Relaxed point defects in CeThO4 (R-3m)

Each is one defect in a periodic cell, named by the atoms that it adds and removes. Nearby atoms may have rearranged, and its site needn't be the most stable one. Unless it was free, the lattice is the bulk crystal's, which may come from another functional.

One Ce vacancy (Ce10O44Th11, charge -4), loosely relaxed in r2SCAN:
65
Lattice="-7.8176 -2.2567 6.3674 -1.9544 -7.8986 -6.3674 7.8176 -6.7702 0" pbc="T T T"
O 0.229 -9.151 -5.566
O 1.894 -12.376 -5.533
O 1.926 -14.634 -3.966
O -0.051 -11.28 -3.977
O 3.853 -11.297 -3.979
O 1.952 -7.856 -3.989
O -1.969 -7.877 -3.815
Th -1.953 -12.412 -3.182
Th 1.913 -12.402 -3.168
Th -3.896 -9 -3.235
Th -0.042 -8.994 -3.238
Th 3.877 -9.04 -3.199
Th -1.961 -5.658 -3.224
O -0.034 -13.526 -2.356
O -1.971 -10.155 -2.357
O 5.821 -10.155 -2.401
O 1.901 -10.149 -2.373
O -3.956 -6.742 -2.336
O 0.037 -6.744 -2.344
O -1.956 -12.344 -0.796
O 3.84 -9.074 -0.825
O -3.903 -9.013 -0.777
O -0.01 -9.02 -0.773
O -7.577 -8.902 -0.801
O -1.945 -5.662 -0.782
O 1.975 -5.64 -0.762
O -0.006 -2.522 -0.82
O 1.936 -12.391 -0.747
Ce -3.902 -13.579 -0.003
Ce -0.027 -13.574 0.02
Ce -5.9 -10.16 -0.009
Ce -1.963 -10.162 -0.008
Ce 1.951 -10.148 -0.002
Ce -3.902 -6.778 0.002
Ce 0.008 -6.763 0.009
Ce 3.945 -6.766 0.012
Ce -1.928 -3.349 -0.019
Ce 1.948 -3.344 0.003
O -1.949 -14.402 0.822
O -3.927 -11.286 0.765
O -0.009 -11.264 0.785
O 5.624 -8.025 0.804
O -5.794 -7.85 0.826
O -1.943 -7.906 0.776
O 1.948 -7.912 0.78
O 0.002 -4.581 0.797
O -3.889 -4.534 0.75
O -1.991 -10.182 2.347
O 2.002 -10.182 2.337
O -7.777 -6.771 2.402
O -3.855 -6.777 2.375
O 0.016 -6.769 2.358
O -1.919 -3.4 2.358
Th 0.009 -11.269 3.227
Th -5.834 -7.884 3.202
Th -1.91 -7.932 3.24
Th 1.942 -7.923 3.237
Th -3.868 -4.523 3.171
O 0.015 -9.049 3.816
O -3.906 -9.068 3.991
O -5.806 -5.628 3.98
O -1.903 -5.644 3.977
O -3.881 -2.29 3.968
O -3.848 -4.548 5.535
O -2.184 -7.773 5.568

One Ce vacancy (Ce10O44Th11, charge -3, atomic moments summing to 0.8 μB), loosely relaxed in r2SCAN:
65
Lattice="-7.8176 -2.2567 6.3674 -1.9544 -7.8986 -6.3674 7.8176 -6.7702 0" pbc="T T T"
O 0.206 -9.137 -5.577
O 1.899 -12.379 -5.545
O 1.93 -14.644 -3.976
O -0.044 -11.28 -3.984
O 3.863 -11.296 -3.986
O 1.953 -7.863 -3.995
O -1.968 -7.88 -3.837
Th -1.954 -12.412 -3.182
Th 1.918 -12.402 -3.169
Th -3.892 -9.004 -3.223
Th -0.041 -8.996 -3.228
Th 3.884 -9.039 -3.195
Th -1.96 -5.661 -3.219
O -0.027 -13.53 -2.351
O -1.968 -10.158 -2.356
O 5.829 -10.16 -2.39
O 1.909 -10.148 -2.374
O -3.953 -6.746 -2.336
O 0.033 -6.746 -2.345
O -1.954 -12.35 -0.786
O 3.849 -9.07 -0.809
O -3.902 -9.017 -0.774
O -0.01 -9.021 -0.775
O -7.607 -8.917 -0.786
O -1.947 -5.66 -0.782
O 1.974 -5.639 -0.764
O -0.005 -2.49 -0.804
O 1.935 -12.391 -0.749
Ce -3.906 -13.568 -0.002
Ce -0.021 -13.556 0.02
Ce -5.884 -10.163 -0.005
Ce -1.96 -10.16 -0.006
Ce 1.951 -10.148 -0.004
Ce -3.904 -6.778 0.007
Ce 0.006 -6.765 0.009
Ce 3.929 -6.763 0.008
Ce -1.934 -3.368 -0.017
Ce 1.953 -3.357 0.003
O -1.949 -14.435 0.806
O -3.928 -11.286 0.766
O -0.006 -11.264 0.784
O 5.652 -8.009 0.788
O -5.804 -7.855 0.81
O -1.944 -7.904 0.776
O 1.947 -7.908 0.776
O 0 -4.574 0.787
O -3.889 -4.534 0.751
O -1.987 -10.179 2.348
O 1.999 -10.178 2.338
O -7.783 -6.765 2.393
O -3.863 -6.777 2.375
O 0.014 -6.767 2.359
O -1.927 -3.396 2.354
Th 0.007 -11.265 3.22
Th -5.838 -7.885 3.197
Th -1.912 -7.929 3.23
Th 1.938 -7.92 3.225
Th -3.872 -4.523 3.171
O 0.014 -9.045 3.838
O -3.907 -9.061 3.997
O -5.817 -5.629 3.988
O -1.91 -5.645 3.985
O -3.885 -2.281 3.978
O -3.853 -4.545 5.547
O -2.16 -7.788 5.579

One Th vacancy (Ce11O44Th10, charge -4), loosely relaxed in r2SCAN:
65
Lattice="-7.8176 -2.2567 6.3674 -1.9544 -7.8986 -6.3674 7.8176 -6.7702 0" pbc="T T T"
O -0.038 -9.027 -5.588
O -0.013 -11.288 -3.972
O 3.926 -11.294 -4.006
O -1.965 -7.896 -4
O 1.936 -7.907 -4.034
Th 1.969 -12.41 -3.183
Th -3.914 -9.035 -3.18
Th -0.007 -9.031 -3.182
Th 3.939 -8.98 -3.207
Th -1.943 -5.641 -3.186
O -1.965 -10.151 -2.363
O 1.971 -10.156 -2.395
O 5.872 -10.159 -2.373
O -3.893 -6.779 -2.37
O 0.004 -6.784 -2.372
O 0.024 -13.537 -2.338
O 3.751 -6.861 -2.26
O 1.997 -12.419 -0.779
O -3.97 -9.057 -0.783
O 0.062 -9.067 -0.791
O 3.945 -9.075 -0.785
O -7.793 -8.999 -0.763
O -1.935 -5.6 -0.786
O -0.032 -2.281 -0.76
O -1.892 -12.404 -0.729
O 1.914 -5.601 -0.734
Ce -3.908 -13.562 -0.031
Ce 0.027 -13.535 0.01
Ce -5.886 -10.167 -0.015
Ce 1.996 -10.163 -0.011
Ce -1.946 -10.139 0.029
Ce -3.868 -6.798 0.049
Ce -0.015 -6.789 0.042
Ce 3.929 -6.757 -0.045
Ce -1.952 -3.388 -0.002
Ce 1.919 -3.382 0.009
O -1.945 -7.911 0.494
O -3.967 -11.298 0.729
O 2.001 -7.943 0.736
O -1.889 -14.644 0.784
O 0.084 -11.292 0.752
O -5.881 -7.93 0.764
O 5.852 -7.947 0.786
O -3.872 -4.495 0.759
O -0.031 -4.472 0.786
O 3.852 -4.48 0.793
O -1.951 -10.336 2.234
O 1.979 -10.168 2.333
O -4.054 -6.693 2.27
O 0.164 -6.684 2.259
O -7.8 -6.759 2.379
O 3.911 -6.761 2.371
O -1.957 -3.387 2.368
Th -0.013 -11.228 3.176
Th -5.809 -7.895 3.195
Th 1.905 -7.911 3.176
Th -3.89 -4.572 3.19
Th -0.029 -4.565 3.211
O -5.882 -5.634 4.033
O -3.92 -2.273 3.986
O 0.149 -9.11 4.097
O -1.954 -5.466 4.132
O -3.988 -4.512 5.614
O -1.959 -7.893 5.874
Ce -0.034 -9.003 6.316

One Th vacancy (Ce11O44Th10, charge -3, atomic moments summing to 0.8 μB), relaxed in r2SCAN:
65
Lattice="-7.8176 -2.2567 6.3674 -1.9544 -7.8986 -6.3674 7.8176 -6.7702 0" pbc="T T T"
O -0.03 -9.025 -5.589
O -0.016 -11.289 -3.979
O 3.922 -11.287 -4.009
O -1.961 -7.897 -3.999
O 1.945 -7.904 -4.03
Th 1.959 -12.413 -3.19
Th -3.919 -9.04 -3.183
Th 0 -9.032 -3.179
Th 3.944 -8.979 -3.202
Th -1.939 -5.634 -3.186
O -1.963 -10.158 -2.359
O 1.975 -10.156 -2.388
O 5.872 -10.157 -2.365
O -3.897 -6.776 -2.37
O 0.01 -6.779 -2.368
O 0.015 -13.54 -2.338
O 3.773 -6.847 -2.266
O -5.932 -12.408 -0.753
O 1.989 -12.419 -0.779
O 0.044 -9.057 -0.783
O 3.939 -9.068 -0.777
O -7.795 -9.007 -0.762
O -3.95 -9.048 -0.78
O -1.939 -5.618 -0.782
O -0.024 -2.276 -0.756
O -1.901 -12.404 -0.733
O 1.92 -5.609 -0.737
Ce -3.916 -13.547 -0.029
Ce 0.023 -13.538 0.014
Ce -5.881 -10.164 -0.014
Ce -1.941 -10.155 0.028
Ce 1.99 -10.162 -0.008
Ce -3.884 -6.79 0.04
Ce -0.002 -6.778 0.038
Ce 3.917 -6.767 -0.038
Ce -1.951 -3.387 -0.001
Ce 1.924 -3.383 0.008
O -1.945 -7.91 0.546
O -3.957 -11.299 0.733
O 1.995 -7.936 0.736
O -1.908 -14.653 0.779
O 0.074 -11.293 0.753
O -5.88 -7.923 0.761
O 5.854 -7.928 0.781
O -3.879 -4.5 0.755
O -0.025 -4.479 0.777
O 3.87 -4.489 0.782
O -1.948 -10.312 2.244
O 1.976 -10.169 2.339
O -4.034 -6.703 2.271
O 0.14 -6.7 2.266
O -7.797 -6.761 2.376
O 3.905 -6.766 2.366
O -1.958 -3.389 2.364
Th -0.016 -11.235 3.178
Th -5.809 -7.893 3.191
Th 1.906 -7.909 3.175
Th -3.887 -4.569 3.19
Th -0.031 -4.566 3.201
O -5.879 -5.633 4.028
O -3.923 -2.272 3.991
O 0.132 -9.099 4.095
O -1.955 -5.491 4.123
O -1.958 -7.893 5.821
Ce -0.021 -9.014 6.326

One interstitial O atom (Ce11O45Th11, charge -1, atomic moments summing to 0.9 μB), loosely relaxed in r2SCAN:
67
Lattice="-7.8176 -2.2567 6.3674 -1.9544 -7.8986 -6.3674 7.8176 -6.7702 0" pbc="T T T"
O -0.11 -8.96 -5.649
O 1.957 -10.154 -4.735
O -0.129 -11.353 -3.991
O 4.031 -11.35 -3.991
O -1.961 -7.905 -3.998
O 1.957 -7.748 -3.996
Th 1.953 -12.388 -3.246
Th -3.911 -9.023 -3.174
Th 0.028 -9.045 -3.245
Th 3.889 -9.038 -3.247
Th -1.926 -5.661 -3.177
O 0.012 -13.543 -2.367
O 1.955 -10.153 -2.357
O -1.958 -10.149 -2.355
O 5.862 -10.146 -2.362
O -3.921 -6.771 -2.366
O 0.01 -6.786 -2.353
O -5.862 -10.169 -2.338
O -1.939 -12.433 -0.767
O 1.958 -12.386 -0.798
O -7.793 -9.005 -0.775
O -3.92 -8.996 -0.769
O 0.021 -9.034 -0.79
O 3.895 -9.045 -0.792
O -1.962 -5.647 -0.773
O 1.928 -5.634 -0.764
O -0.017 -2.282 -0.765
O -5.86 -12.407 -0.749
Ce -3.925 -13.533 0.043
Ce 0.011 -13.538 -0.017
Ce -5.859 -10.16 0.035
Ce 1.955 -10.157 0.002
Ce -1.923 -10.135 -0.016
Ce -3.925 -6.766 -0.018
Ce 0.002 -6.774 -0.001
Ce 3.908 -6.807 -0.01
Ce -1.956 -3.386 -0.012
Ce 1.952 -3.38 0.04
O -3.79 -11.213 0.716
O -5.861 -7.852 0.749
O 3.91 -4.649 0.721
O -1.927 -14.679 0.754
O 0.014 -11.277 0.767
O -1.941 -7.897 0.758
O 1.951 -7.905 0.767
O 5.848 -7.913 0.764
O -3.914 -4.512 0.772
O -0.032 -4.532 0.753
O 1.959 -10.151 2.362
O -1.942 -10.146 2.372
O -7.805 -6.756 2.374
O -3.9 -6.761 2.362
O -0.008 -6.777 2.376
O 3.909 -6.789 2.373
O -1.966 -3.388 2.369
Th -0.006 -11.276 3.193
Th -5.854 -7.859 3.203
Th -1.957 -7.905 3.187
Th 1.961 -7.893 3.191
Th -3.912 -4.507 3.181
Th -0.031 -4.534 3.202
O -3.901 -9.03 4.009
O 0.008 -9.028 4.012
O -5.852 -5.61 4.038
O -1.986 -5.647 4.039
O -1.937 -7.904 5.597
Ce -0.019 -9.007 6.364

One interstitial Ce atom (Ce12O44Th11, charge +3, atomic moments summing to 0.9 μB), loosely relaxed in r2SCAN:
67
Lattice="-7.8176 -2.2567 6.3674 -1.9544 -7.8986 -6.3674 7.8176 -6.7702 0" pbc="T T T"
O 1.959 -12.357 -5.591
O 0.038 -9.053 -5.589
Ce 1.958 -10.134 -5.133
O 0.023 -11.259 -4.017
O 3.883 -11.255 -4.016
O -1.958 -7.9 -3.998
O 1.945 -7.921 -4.018
Th -1.928 -12.402 -3.193
Th -3.901 -9.028 -3.222
Th -1.97 -5.62 -3.169
Th 1.957 -12.523 -3.039
Th -0.114 -8.965 -3.032
Th 4.005 -8.959 -3.021
O -5.86 -10.112 -2.396
O 1.949 -10.138 -2.389
O 0.005 -13.544 -2.341
O -1.981 -10.16 -2.319
O 5.86 -10.152 -2.327
O -3.904 -6.769 -2.342
O -0.037 -6.761 -2.334
O -1.909 -12.424 -0.765
O -7.793 -8.98 -0.785
O -3.907 -8.968 -0.775
O 1.906 -5.689 -0.776
O -1.977 -5.643 -0.753
O -0.036 -2.292 -0.77
O 1.96 -12.382 -0.729
O -0.034 -9.032 -0.722
O 3.908 -9.009 -0.713
Ce -5.855 -9.788 -0.17
Ce -3.605 -13.74 -0.138
Ce 1.665 -3.582 -0.147
Ce 0.015 -13.476 0.034
Ce -1.985 -10.164 0.036
Ce 1.946 -10.141 0.02
Ce -0.033 -6.817 0.029
Ce 3.906 -6.753 0.042
Ce -3.844 -6.714 0.028
Ce -2.002 -3.386 0.036
Ce 0.032 -0.067 -0.001
O -1.879 -14.721 0.768
O -3.956 -11.293 0.789
O -0.015 -11.267 0.773
O -1.958 -7.911 0.779
O 1.948 -7.907 0.763
O 5.871 -7.899 0.768
O -5.851 -7.81 0.767
O -0.07 -4.562 0.774
O -3.902 -4.499 0.777
O 1.967 -10.171 2.346
O -1.96 -10.156 2.378
O -7.828 -6.773 2.361
O -3.896 -6.767 2.37
O 0.008 -6.776 2.353
O 3.908 -6.76 2.356
O -1.951 -3.389 2.369
Th 1.93 -7.907 3.15
Th 0.009 -11.283 3.161
Th -5.866 -7.926 3.172
Th -1.941 -7.901 3.173
Th -3.902 -4.522 3.179
O 0.025 -9.05 4.013
O -5.893 -5.685 3.977
O -1.896 -5.663 3.987
O -3.899 -9.005 4.055
O -3.908 -4.506 5.529
O -1.888 -7.945 5.598

O in place of one Ce atom (Ce10O45Th11, charge +2, atomic moments summing to 3.4 μB), loosely relaxed in r2SCAN:
66
Lattice="-7.8176 -2.2567 6.3674 -1.9544 -7.8986 -6.3674 7.8176 -6.7702 0" pbc="T T T"
O 0.242 -9.176 -5.535
O -0.007 -11.329 -3.981
O 3.945 -11.281 -4.001
O 1.983 -7.852 -3.956
O -1.97 -7.896 -3.767
Th 1.96 -12.418 -3.17
Th -0.017 -9.011 -3.199
Th -1.956 -5.695 -3.167
Th -3.879 -9.012 -3.086
Th 3.912 -9.021 -3.149
O 0.019 -13.576 -2.371
O 1.975 -10.157 -2.353
O -1.969 -10.213 -2.34
O -5.897 -10.14 -2.314
O 5.916 -10.15 -2.285
O -3.979 -6.768 -2.314
O 0.031 -6.729 -2.336
O 1.909 -12.392 -0.756
O -3.896 -9.044 -0.751
O -0.019 -9.015 -0.777
O -1.996 -5.706 -0.763
O -1.947 -12.426 -0.729
O -7.776 -8.997 -0.737
O 3.932 -9.018 -0.684
O 1.97 -5.627 -0.74
O -0.105 -2.011 -0.607
Ce -3.924 -13.463 -0.007
Ce 0.034 -13.481 -0.014
Ce -1.96 -10.136 -0.003
Ce 1.927 -10.146 -0.019
Ce -3.954 -6.817 0.016
Ce -0.021 -6.782 -0.011
Ce 3.775 -6.751 -0.015
Ce -2.075 -3.597 0.003
O -0.497 -0.867 0.021
Ce -5.86 -10.231 0.061
Ce 2.051 -3.371 0.063
O 6.108 -7.872 0.622
O -1.959 -14.632 0.726
O -5.883 -7.905 0.733
O 1.913 -7.888 0.741
O -0.038 -4.438 0.691
O -3.929 -11.298 0.787
O -0.011 -11.241 0.768
O -1.97 -7.91 0.782
O -3.93 -4.576 0.761
O 3.906 -4.5 0.767
O 1.977 -10.165 2.32
O 3.977 -6.831 2.27
O -7.847 -6.749 2.317
O -0.005 -6.707 2.305
O -2.011 -3.342 2.32
O -1.998 -10.173 2.351
O -3.958 -6.764 2.381
Th -0.016 -11.233 3.111
Th -5.889 -7.87 3.197
Th -1.935 -7.894 3.151
Th 1.925 -7.917 3.151
Th -3.938 -4.507 3.201
Th -0.004 -4.508 3.167
O -0.008 -9 3.806
O -1.945 -5.629 3.985
O -3.91 -9.002 4.054
O -5.973 -5.577 4.09
O -2.047 -7.821 5.615
O -3.854 -4.557 5.562

O in place of one Ce atom (Ce10O45Th11, charge -2), loosely relaxed in r2SCAN:
66
Lattice="-7.8176 -2.2567 6.3674 -1.9544 -7.8986 -6.3674 7.8176 -6.7702 0" pbc="T T T"
O 0.246 -9.16 -5.559
O 1.891 -12.372 -5.516
O -0.037 -11.277 -3.974
O 3.864 -11.288 -3.954
O 1.948 -7.856 -3.965
O -1.979 -7.864 -3.742
Th 1.927 -12.412 -3.152
Th -3.877 -9.004 -3.151
Th -0.042 -8.989 -3.22
Th 3.881 -9.039 -3.181
Th -1.965 -5.652 -3.235
O -0.021 -13.539 -2.413
O -1.983 -10.173 -2.358
O 5.878 -10.164 -2.345
O 1.922 -10.144 -2.345
O -3.986 -6.757 -2.313
O 0.037 -6.719 -2.321
O -1.947 -12.361 -0.816
O -3.914 -9.027 -0.781
O -0.032 -9.012 -0.778
O -7.589 -8.9 -0.819
O -1.99 -5.681 -0.775
O 1.903 -12.401 -0.74
O 3.899 -9.065 -0.727
O 2.011 -5.611 -0.749
O -0.129 -2.172 -0.697
Ce -3.868 -13.557 -0.001
Ce -0.043 -13.595 -0.004
Ce -1.979 -10.168 -0.007
Ce -5.909 -10.15 0.004
Ce 1.925 -10.138 -0.009
Ce -3.949 -6.808 0.023
Ce -0.003 -6.781 0.014
Ce 3.892 -6.673 -0.045
Ce -2.043 -3.537 -0.018
Ce 2.038 -3.339 0.058
O -0.396 -1.188 0.376
O 5.976 -7.945 0.606
O 1.923 -7.889 0.748
O -0.026 -4.511 0.708
O -1.965 -14.421 0.813
O -3.923 -11.29 0.776
O -0.031 -11.236 0.782
O -5.806 -7.878 0.828
O -1.974 -7.908 0.786
O -3.916 -4.573 0.755
O 1.999 -10.177 2.316
O 3.972 -6.809 2.301
O 0 -6.732 2.322
O -1.981 -3.359 2.305
O -2.013 -10.184 2.356
O -7.785 -6.754 2.369
O -3.909 -6.759 2.418
Th -0.017 -11.221 3.135
Th -5.866 -7.866 3.205
Th -1.924 -7.906 3.224
Th 1.942 -7.911 3.209
Th -3.9 -4.52 3.199
Th -0.007 -4.502 3.154
O 0.011 -9.027 3.757
O -3.929 -9.069 4.006
O -1.908 -5.611 3.955
O -3.89 -2.292 3.988
O -5.935 -5.568 4.075
O -2.224 -7.747 5.549
O -3.851 -4.574 5.549

O in place of one Ce atom (Ce10O45Th11, charge -4), loosely relaxed in r2SCAN:
66
Lattice="-7.8176 -2.2567 6.3674 -1.9544 -7.8986 -6.3674 7.8176 -6.7702 0" pbc="T T T"
O 1.907 -12.345 -5.566
O 0.241 -9.127 -5.583
O -0.037 -11.261 -4.005
O 3.889 -11.284 -4.003
O 1.981 -7.834 -4.017
O 1.954 -14.51 -3.919
O -1.959 -7.874 -3.83
Th -0.019 -8.971 -3.254
Th -1.923 -5.651 -3.258
Th -1.909 -12.408 -3.177
Th 1.946 -12.361 -3.17
Th -3.866 -8.986 -3.158
Th 3.909 -9.023 -3.231
O -5.796 -10.17 -2.373
O 5.871 -10.165 -2.419
O 1.898 -10.124 -2.421
O 0.068 -6.728 -2.368
O 0.001 -13.5 -2.34
O -1.926 -10.128 -2.332
O -3.908 -6.719 -2.324
O 3.827 -9.094 -0.966
O 1.975 -12.352 -0.755
O -1.917 -12.331 -0.791
O -3.871 -8.991 -0.778
O 0.035 -8.997 -0.783
O -7.547 -8.882 -0.817
O -1.904 -5.654 -0.804
O 2.002 -5.606 -0.794
O 0.02 -2.519 -0.833
Ce -1.884 -3.447 -0.054
Ce -3.868 -13.567 -0.016
Ce 0.007 -13.551 0.009
Ce -5.877 -10.144 -0.015
Ce -1.91 -10.149 -0.004
Ce 2.013 -10.11 -0.035
Ce -3.876 -6.762 0.004
Ce 0.036 -6.766 -0.004
Ce 3.894 -6.681 -0.02
Ce 1.975 -3.31 -0.016
O -3.889 -11.268 0.737
O 1.962 -7.852 0.749
O 5.843 -7.935 0.708
O -3.831 -4.555 0.729
O -1.918 -14.404 0.8
O 0.032 -11.233 0.775
O -1.904 -7.894 0.774
O -5.761 -7.825 0.81
O 0.025 -4.591 0.765
O 4.638 -8.594 1.243
O -1.954 -10.165 2.348
O 2.065 -10.146 2.307
O -3.815 -6.756 2.371
O 0.055 -6.758 2.36
O -7.741 -6.748 2.379
O -1.801 -3.444 2.407
Th -3.809 -4.49 3.149
Th 0.05 -11.244 3.205
Th -5.807 -7.86 3.172
Th -1.87 -7.922 3.242
Th 1.999 -7.894 3.215
O 0.069 -9.033 3.807
O -3.89 -9.031 3.98
O -1.867 -5.653 3.997
O -5.769 -5.594 3.951
O -3.821 -4.523 5.521
O -2.163 -7.782 5.575

O in place of one Ce atom (Ce10O45Th11, charge +1, atomic moments summing to 2.5 μB), loosely relaxed in r2SCAN:
66
Lattice="-7.8176 -2.2567 6.3674 -1.9544 -7.8986 -6.3674 7.8176 -6.7702 0" pbc="T T T"
O 1.898 -12.363 -5.524
O 0.231 -9.175 -5.541
O -0.028 -11.307 -3.953
O 3.95 -11.31 -3.989
O 1.968 -7.866 -3.967
O -1.972 -7.898 -3.761
Th 1.959 -12.418 -3.156
Th -0.021 -9.011 -3.194
Th 3.914 -9.038 -3.162
Th -1.954 -5.695 -3.158
Th -3.886 -9.009 -3.083
O 0.027 -13.578 -2.368
O 1.975 -10.154 -2.351
O -1.978 -10.209 -2.322
O 5.928 -10.159 -2.286
O -5.893 -10.147 -2.312
O -3.971 -6.773 -2.291
O 0.038 -6.729 -2.331
O -0.018 -9.013 -0.773
O -1.985 -5.714 -0.757
O 1.99 -5.604 -0.757
O -1.932 -12.441 -0.724
O 1.912 -12.389 -0.74
O -3.893 -9.051 -0.739
O -7.769 -9.001 -0.742
O 3.949 -9.032 -0.691
O -0.117 -1.988 -0.611
Ce -3.954 -13.564 -0.04
Ce 0.036 -13.477 -0.012
Ce -1.967 -10.153 0.012
Ce 1.943 -10.128 -0.023
Ce -3.941 -6.826 0.033
Ce -0.009 -6.787 0.002
Ce 3.845 -6.672 -0.05
Ce -2.075 -3.59 0.001
O -0.528 -0.841 -0.002
Ce -5.853 -10.25 0.065
Ce 2.042 -3.369 0.07
O 6.096 -7.868 0.626
O -1.951 -14.639 0.733
O -5.877 -7.908 0.737
O 1.922 -7.878 0.732
O -0.033 -4.434 0.689
O -3.939 -11.312 0.784
O -0.007 -11.238 0.77
O -1.97 -7.915 0.799
O -3.916 -4.583 0.762
O 2.003 -10.165 2.3
O -7.845 -6.754 2.313
O 3.997 -6.821 2.275
O 0.007 -6.703 2.309
O -2.007 -3.323 2.313
O -2 -10.185 2.358
O -3.957 -6.766 2.399
Th -0.009 -11.225 3.105
Th 1.934 -7.914 3.13
Th -5.884 -7.877 3.195
Th -1.938 -7.895 3.211
Th -3.925 -4.51 3.196
Th -0.005 -4.507 3.172
O 0.018 -9.011 3.758
O -3.933 -9.049 4.009
O -1.928 -5.598 3.952
O -5.979 -5.566 4.078
O -2.199 -7.751 5.562
O -3.866 -4.582 5.552

O in place of one Ce atom (Ce10O45Th11, charge -1, atomic moments summing to 0.9 μB), loosely relaxed in r2SCAN:
66
Lattice="-7.8176 -2.2567 6.3674 -1.9544 -7.8986 -6.3674 7.8176 -6.7702 0" pbc="T T T"
O 1.903 -12.379 -5.503
O 0.211 -9.172 -5.549
O -0.024 -11.291 -3.957
O 1.945 -7.877 -3.963
O 3.892 -11.291 -3.936
O -1.972 -7.905 -3.773
Th -0.03 -9.009 -3.202
Th 3.891 -9.037 -3.176
Th -1.958 -5.678 -3.24
Th 1.945 -12.418 -3.14
Th -3.881 -9.01 -3.099
O -0.011 -13.556 -2.42
O -1.985 -10.186 -2.343
O 1.951 -10.151 -2.318
O 5.923 -10.156 -2.303
O -3.973 -6.775 -2.308
O 0.028 -6.738 -2.323
O -1.944 -12.382 -0.814
O -3.918 -9.039 -0.762
O -0.033 -9.02 -0.767
O -7.608 -8.919 -0.817
O -1.994 -5.71 -0.766
O 1.908 -12.418 -0.742
O 3.952 -9.049 -0.684
O 1.999 -5.613 -0.746
O -0.111 -1.981 -0.612
Ce -3.857 -13.566 0.004
Ce -0.042 -13.612 -0.012
Ce -5.922 -10.166 0.016
Ce -1.981 -10.182 0.004
Ce 1.921 -10.146 -0.002
Ce -3.958 -6.827 0.037
Ce -0.014 -6.8 0.008
Ce 3.85 -6.665 -0.048
Ce -2.079 -3.605 -0.015
O -0.491 -0.847 0.026
Ce 2.079 -3.353 0.074
O 6.114 -7.853 0.605
O 1.918 -7.892 0.738
O -0.033 -4.444 0.666
O -1.969 -14.455 0.81
O -3.918 -11.304 0.787
O -0.029 -11.245 0.779
O -5.814 -7.899 0.828
O -1.984 -7.921 0.795
O -3.926 -4.597 0.762
O 1.998 -10.183 2.309
O 3.993 -6.831 2.288
O -0.005 -6.718 2.303
O -1.993 -3.328 2.282
O -2.012 -10.192 2.359
O -7.793 -6.767 2.36
O -3.934 -6.759 2.432
Th -0.009 -11.235 3.095
Th -5.875 -7.882 3.206
Th -1.94 -7.906 3.224
Th 1.94 -7.924 3.209
Th -3.91 -4.518 3.211
Th -0.002 -4.502 3.159
O 0 -9.031 3.751
O -1.913 -5.605 3.948
O -3.941 -9.076 4.005
O -3.9 -2.3 4.006
O -5.966 -5.561 4.099
O -2.226 -7.765 5.55
O -3.857 -4.587 5.562

O in place of one Ce atom (Ce10O45Th11, charge -3, atomic moments summing to 0.9 μB), loosely relaxed in r2SCAN:
66
Lattice="-7.8176 -2.2567 6.3674 -1.9544 -7.8986 -6.3674 7.8176 -6.7702 0" pbc="T T T"
O 1.9 -12.333 -5.555
O 0.237 -9.114 -5.579
O 3.887 -11.282 -3.997
O -0.017 -11.25 -3.987
O 1.994 -7.842 -4.012
O 1.998 -14.55 -3.947
O -1.974 -7.89 -3.837
Th -1.927 -5.662 -3.264
Th -1.906 -12.392 -3.179
Th 1.954 -12.37 -3.158
Th -0.011 -8.975 -3.248
Th 3.924 -9.019 -3.248
Th -3.851 -8.981 -3.119
O 0.009 -13.505 -2.359
O -5.792 -10.164 -2.393
O 5.867 -10.176 -2.41
O 1.944 -10.114 -2.375
O 0.068 -6.744 -2.37
O -1.925 -10.125 -2.322
O -3.91 -6.722 -2.303
O 3.88 -9.102 -0.908
O -5.769 -12.412 -0.841
O -1.92 -12.33 -0.792
O -3.872 -9.001 -0.765
O 0.033 -9.018 -0.774
O -7.546 -8.883 -0.824
O -1.882 -5.674 -0.803
O 1.993 -5.575 -0.796
O 0.019 -2.518 -0.824
O 1.955 -12.355 -0.745
Ce -1.816 -3.52 -0.069
Ce 0.001 -13.567 0.006
Ce -3.853 -13.539 -0.015
Ce 1.947 -10.152 -0.001
Ce -5.885 -10.141 -0.016
Ce -1.912 -10.15 0.001
Ce -3.876 -6.764 0.02
Ce 0.046 -6.788 0.005
Ce 3.871 -6.569 -0.037
Ce 1.978 -3.281 -0.012
O 5.791 -7.946 0.696
O 1.958 -7.848 0.735
O -3.822 -4.574 0.727
O -1.92 -14.406 0.798
O -3.883 -11.272 0.762
O 0.022 -11.24 0.79
O -1.9 -7.898 0.778
O -5.768 -7.831 0.809
O 0.035 -4.591 0.779
O 4.559 -8.615 1.02
O 2.057 -10.151 2.299
O -1.958 -10.166 2.358
O -7.748 -6.755 2.381
O -3.818 -6.766 2.377
O 0.053 -6.752 2.36
O -1.817 -3.383 2.378
Th -3.812 -4.493 3.149
Th 0.047 -11.247 3.217
Th -5.814 -7.858 3.169
Th -1.864 -7.916 3.236
Th 1.993 -7.893 3.209
O 0.07 -9.031 3.805
O -3.893 -9.039 4.004
O -5.769 -5.584 3.956
O -1.865 -5.629 3.977
O -2.17 -7.745 5.57
